Relaxed crystal structures

Na2BaMn(PO4)2 (P-3m1), relaxed in r2SCAN+U:
{"group": "P-3m1", "cell": {"a": 5.415, "c": 7.047}, "sites": [["Na", "2d", "1/3", "2/3", 0.3165], ["Ba", "1a", 0, 0, 0], ["Mn", "1b", 0, 0, 0.5], ["P", "2d", "1/3", "2/3", 0.7681], ["O", "2d", "1/3", "2/3", 0.9846], ["O", "6i", 0.1794, 0.8206, 0.6898]]}

NaMnP2O7 (C2), relaxed in r2SCAN+U:
{"group": "C2", "cell": {"a": 6.794, "b": 8.278, "c": 4.517, "beta": 105.32}, "sites": [["Na", "2b", 0, 0.715, 0.5], ["Mn", "2b", 0, 0.3331, 0.5], ["P", "4c", 0.2001, 0.0027, 0.9117], ["O", "2a", 0, 0.9365, 0], ["O", "4c", 0.3666, 0.0085, 0.2152], ["O", "4c", 0.158, 0.1723, 0.7762], ["O", "4c", 0.2447, 0.8811, 0.6923]]}

NaMnP2O7 (P1), relaxed in r2SCAN+U:
{"group": "P1", "cell": {"a": 5.275, "b": 5.406, "c": 4.52, "alpha": 98.66, "beta": 100.59, "gamma": 101.13}, "sites": [["Na", "1a", 0.29, 0.73, 0.5], ["Mn", "1a", 0.64, 0.3182, 0.5685], ["P", "1a", 0.168, 0.1797, 0.9834], ["P", "1a", 0.7655, 0.7816, 0.16], ["O", "1a", 0.0389, 0.9174, 0.0797], ["O", "1a", 0.3319, 0.3524, 0.2862], ["O", "1a", 0.5893, 0.629, 0.8565], ["O", "1a", -0.0522, 0.3053, 0.8558], ["O", "1a", 0.6398, -0.0113, 0.3033], ["O", "1a", 0.3356, 0.1091, 0.7657], ["O", "1a", 0.8511, 0.6151, 0.381]]}

NaMnAsPO7 (P1), relaxed in r2SCAN+U:
{"group": "P1", "cell": {"a": 5.496, "b": 5.252, "c": 4.615, "alpha": 96.83, "beta": 94.68, "gamma": 104.12}, "sites": [["Na", "1a", 0.275, 0.74, 0.49], ["Mn", "1a", 0.6617, 0.3697, 0.4785], ["P", "1a", 0.2255, 0.2583, 0.8887], ["As", "1a", 0.7922, 0.8196, 0.0603], ["O", "1a", 0.0964, 0.9737, -0.0149], ["O", "1a", 0.3655, 0.4321, 0.1665], ["O", "1a", 0.6359, 0.6847, 0.7292], ["O", "1a", 1.0303, 0.3621, 0.7264], ["O", "1a", 0.6518, 0.0294, 0.2316], ["O", "1a", 0.4103, 0.1705, 0.6841], ["O", "1a", 0.878, 0.6024, 0.2625]]}

NaMnAsPO7 (P1), relaxed in PBE+U:
{"group": "P1", "cell": {"a": 5.622, "b": 5.347, "c": 4.67, "alpha": 97.04, "beta": 94.29, "gamma": 104.8}, "sites": [["Na", "1a", 0.275, 0.74, 0.49], ["Mn", "1a", 0.66, 0.375, 0.4745], ["P", "1a", 0.2276, 0.2627, 0.8853], ["As", "1a", 0.7942, 0.8249, 0.0595], ["O", "1a", 0.0976, 0.978, 0.9808], ["O", "1a", 0.3679, 0.4342, 0.1634], ["O", "1a", 0.6376, 0.6883, 0.7282], ["O", "1a", 0.038, 0.3672, 0.7256], ["O", "1a", 0.6527, 0.031, 0.23], ["O", "1a", 0.4095, 0.1728, 0.6802], ["O", "1a", 0.8794, 0.6084, 0.2603]]}

NaMgMn(PO4)2 (Cm), relaxed in r2SCAN+U:
{"group": "Cm", "cell": {"a": 8.047, "b": 5.302, "c": 6.738, "beta": 89.84}, "sites": [["Na", "2a", 0.68, 0, 0.25], ["Mn", "2a", -0.0099, 0, -0.0189], ["Mg", "2a", -0.0031, 0, 0.5205], ["P", "2a", 0.3246, 0, 0.2264], ["P", "2a", 0.6477, 0, 0.7447], ["O", "2a", 0.216, 0, 0.0383], ["O", "2a", 0.2186, 0, 0.4098], ["O", "2a", 0.7597, 0, 0.9315], ["O", "2a", 0.7543, 0, 0.5601], ["O", "4b", 0.4378, 0.2385, 0.2225], ["O", "4b", 0.536, 0.2385, 0.7505]]}

NaMnAsPO7 (P1), relaxed in r2SCAN:
{"group": "P1", "cell": {"a": 5.495, "b": 5.24, "c": 4.612, "alpha": 96.95, "beta": 94.58, "gamma": 104.07}, "sites": [["Na", "1a", 0.275, 0.74, 0.49], ["Mn", "1a", 0.663, 0.3715, 0.4738], ["P", "1a", 0.2275, 0.2602, 0.8847], ["As", "1a", 0.7945, 0.8213, 0.0563], ["O", "1a", 0.0988, 0.9746, 0.98], ["O", "1a", 0.3674, 0.4342, 0.163], ["O", "1a", 0.6381, 0.6856, 0.7252], ["O", "1a", 0.0322, 0.3642, 0.7228], ["O", "1a", 0.655, 0.0332, 0.228], ["O", "1a", 0.4127, 0.173, 0.6791], ["O", "1a", 0.8792, 0.6037, 0.2593]]}
